Relaxed surfaces of Sr2CdP2 (Cmc21)

Miller indices refer to the conventional cell with roughly a = 4.4 Å, b = 16.9 Å, c = 7.4 Å. A slab's termination, or an adsorbate's site, needn't be the most stable one. Unless it was free, the lattice is the bulk crystal's, which may come from another functional.

A (130) slab (8 Cd, 16 P and 16 Sr atoms), relaxed in r2SCAN:
40
Lattice="7.5371 0 0 0 10.5368 0 0 0 28.2923" pbc="T T F"
Sr 3.881 8.372 7.756
Cd 2.621 5.367 8.389
P 5.181 5.832 8.422
Sr 4.872 2.69 8.795
P 1.839 3.013 8.899
P 5.584 10.323 9.049
P 1.555 7.553 9.537
Sr 0.993 0.191 9.552
Cd 6.438 7.963 9.779
Sr 7.474 4.911 10.318
Sr 3.797 5.915 11.254
Cd 2.543 2.814 11.431
P 5.255 3.233 11.825
Sr 4.898 10.529 12.019
P 1.897 0.442 12.387
P 5.786 7.653 12.489
Sr 1.18 8.031 12.828
P 1.498 4.833 13.05
Cd 6.388 5.296 13.423
Sr 7.487 2.216 13.778
Sr 3.718 3.153 14.514
Cd 2.619 0.073 14.869
P 5.266 0.536 15.242
Sr 4.948 7.875 15.464
P 2.017 8.253 15.803
P 5.666 4.927 15.905
Sr 1.13 5.377 16.273
P 1.486 2.136 16.467
Cd 6.312 2.555 16.862
Sr 0.028 9.991 17.038
Sr 3.705 0.459 17.975
Cd 2.67 7.943 18.514
Sr 4.762 5.178 18.74
P 5.323 8.353 18.755
P 1.816 5.583 19.243
P 5.608 2.356 19.393
Sr 1.104 2.68 19.497
Cd 6.39 0.002 19.903
P 1.412 10.074 19.87
Sr 0.112 7.534 20.536

A (001) slab (4 Cd, 8 P and 8 Sr atoms), relaxed in r2SCAN with the first 8 atoms held:
20
Lattice="4.3426 0 0 -2.1713 8.2822 0 0 0 29.315" pbc="T T F"
Sr 2.171 4.915 12.65
P 0 7.273 12.995
P 0 2.889 13.409
Cd 2.171 1.591 14.078
Sr 2.171 7.667 15.237
Sr 0 3.368 16.419
P 2.171 1.009 16.763
P 2.171 5.393 17.178
Sr 2.171 7.789 7.762
P 2.171 0.995 9.154
Sr 0 3.357 9.173
P 2.171 5.441 9.565
Cd 0 6.732 10.355
Sr 0 0.588 11.548
Cd 0 6.617 17.911
Sr 0 0.56 18.972
Sr 2.171 5.054 20.46
P 0 7.311 20.454
P 0 2.908 20.834
Cd 2.171 1.59 21.217

A (021) slab (6 Cd, 12 P and 12 Sr atoms), relaxed in r2SCAN with the first 10 atoms held:
30
Lattice="4.3426 0 0 -2.1713 11.1983 0 0 0 30.2946" pbc="T T F"
P 0 3.422 13.274
Sr 0 0.434 13.369
Cd 0 9.22 13.997
P 2.171 7.81 14.376
Cd 2.171 2.911 14.643
Sr 0 5.801 15.178
P 2.171 0.26 15.592
Sr 2.171 9.482 16.924
Sr 0 2.06 16.985
P 2.171 4.289 17.02
P 2.171 9.307 7.751
Sr 2.171 6.426 7.953
P 2.171 2.731 8.765
Cd 0 3.942 8.868
Cd 0 9.041 8.941
Sr 0 0.588 9.395
P 0 6.289 10.029
Sr 2.171 8.257 11.333
Sr 2.171 4.399 11.436
P 0 10.426 11.493
P 0 8.451 18.815
Sr 0 5.524 18.937
Cd 2.171 3.075 19.494
P 0 1.694 19.975
Cd 2.171 8.151 20.218
Sr 0 10.81 20.866
P 2.171 5.261 21.347
Sr 0 3.471 22.221
P 2.171 9.389 22.483
Sr 0 7.441 22.667

A (011) slab (6 Cd, 12 P and 12 Sr atoms), relaxed in r2SCAN with the first 10 atoms held:
30
Lattice="4.3426 0 0 0 18.1985 0 0 0 25.1976" pbc="T T F"
P 2.171 4.139 11.13
Cd 0 5.598 11.201
Sr 0 1.981 11.278
Sr 2.171 8.086 11.342
Sr 0 16.064 11.852
P 2.171 10.959 12.167
P 2.171 18.175 12.568
Cd 0 10.054 13.313
P 0 7.239 13.404
Sr 2.171 4.95 14.067
P 0 11.596 7.698
Sr 2.171 9.496 7.985
Sr 0 15.676 8.06
Cd 2.171 12.838 8.151
Sr 2.171 5.343 8.498
P 0 0.294 8.725
P 0 7.318 8.95
Cd 2.171 17.833 9.834
P 2.171 14.762 9.872
Sr 0 12.443 10.794
P 0 14.794 14.611
Cd 2.171 16.259 14.569
Sr 0 0.578 14.723
Sr 2.171 12.47 14.894
Sr 2.171 8.646 15.485
P 0 3.453 15.62
P 0 10.583 15.852
Cd 2.171 2.389 16.476
P 2.171 17.9 16.758
Sr 0 16.099 17.302
